Relaxed structures: In0.5Ga0.5As/In0.875Al0.125As0.3125P0.6875 on InP(001)

Each layer is strained to the substrate's lattice, and an alloy is one quasirandom cell.

A superlattice of the two layers (Al2As33Ga12In34P15), relaxed in r2SCAN:
96
Lattice="8.3226 0 0 0 8.3226 0 0 0 35.2352" pbc="T T T"
Ga 4.193 4.176 0.723
Ga 8.282 4.222 0.692
Ga 4.191 8.303 0.743
In 8.295 8.268 0.741
As 2.071 4.171 2.001
As 2.19 0 2.134
As 6.242 4.248 2.116
As 6.133 8.229 2.232
In 2.115 2.131 3.63
In 2.117 6.201 3.64
Ga 6.197 6.199 3.614
In 6.214 2.115 3.651
As 8.206 6.239 5.016
As 4.273 6.135 5.14
As 0.009 2.074 5.153
As 4.16 2.19 5.255
Ga 4.204 4.2 6.646
In 8.285 4.201 6.644
In 4.198 8.29 6.648
In 8.278 8.274 6.652
As 2.19 4.268 8.042
As 6.136 4.163 8.159
As 2.08 8.212 8.162
As 6.235 0.006 8.28
Ga 2.125 6.2 9.54
In 2.119 2.116 9.55
Ga 6.199 2.123 9.577
Ga 6.207 6.208 9.557
As 0.006 6.131 10.836
As 8.22 2.197 10.949
As 4.164 6.236 10.963
As 4.262 2.081 11.077
Ga 8.29 4.205 12.347
In 8.291 8.289 12.325
Ga 4.189 4.198 12.377
Ga 4.203 8.282 12.378
As 2.172 0.002 13.732
As 2.071 4.167 13.665
As 6.247 4.276 13.764
As 6.162 8.214 13.849
In 2.102 2.101 15.269
In 6.226 2.109 15.251
In 2.089 6.229 15.273
Ga 6.228 6.219 15.276
As 4.264 6.213 16.735
As 8.216 6.246 16.718
As 4.173 2.106 16.837
As 8.315 2.076 16.795
In 8.289 4.178 18.324
In 4.228 8.29 18.316
In 8.255 8.305 18.34
In 4.191 4.192 18.379
P 2.064 4.194 19.765
As 2.093 8.296 19.817
P 6.256 4.162 19.853
P 6.227 8.321 19.884
In 6.217 2.096 21.342
In 2.101 2.152 21.267
In 2.061 6.176 21.338
In 6.263 6.226 21.338
As 0.031 2.089 22.833
P 0.006 6.224 22.807
As 4.123 2.204 22.925
As 4.157 6.121 22.889
In 0.021 4.213 24.345
In 0.078 8.261 24.302
In 4.089 8.304 24.321
Al 4.138 4.186 24.388
P 6.145 4.171 25.673
As 6.251 0.001 25.76
P 2.175 4.27 25.776
P 2.078 8.21 25.87
In 2.096 2.1 27.179
In 6.227 2.153 27.211
Al 2.099 6.219 27.19
In 6.223 6.18 27.22
P 0.111 6.201 28.536
P 0.007 2.114 28.627
P 4.048 6.23 28.572
P 4.154 2.088 28.668
In 8.313 8.297 30.008
In 0.039 4.18 30.099
In 4.125 4.189 30.092
In 4.172 8.29 30.07
P 6.237 4.189 31.507
P 6.263 8.291 31.521
P 2.089 4.161 31.599
As 2.059 8.32 31.601
In 6.231 2.09 32.95
In 6.269 6.227 33.023
In 2.095 2.128 33.107
In 2.052 6.192 33.104
As 4.217 2.073 34.634
As 8.271 2.173 34.575
P 8.298 6.148 34.553
As 4.184 6.246 34.609
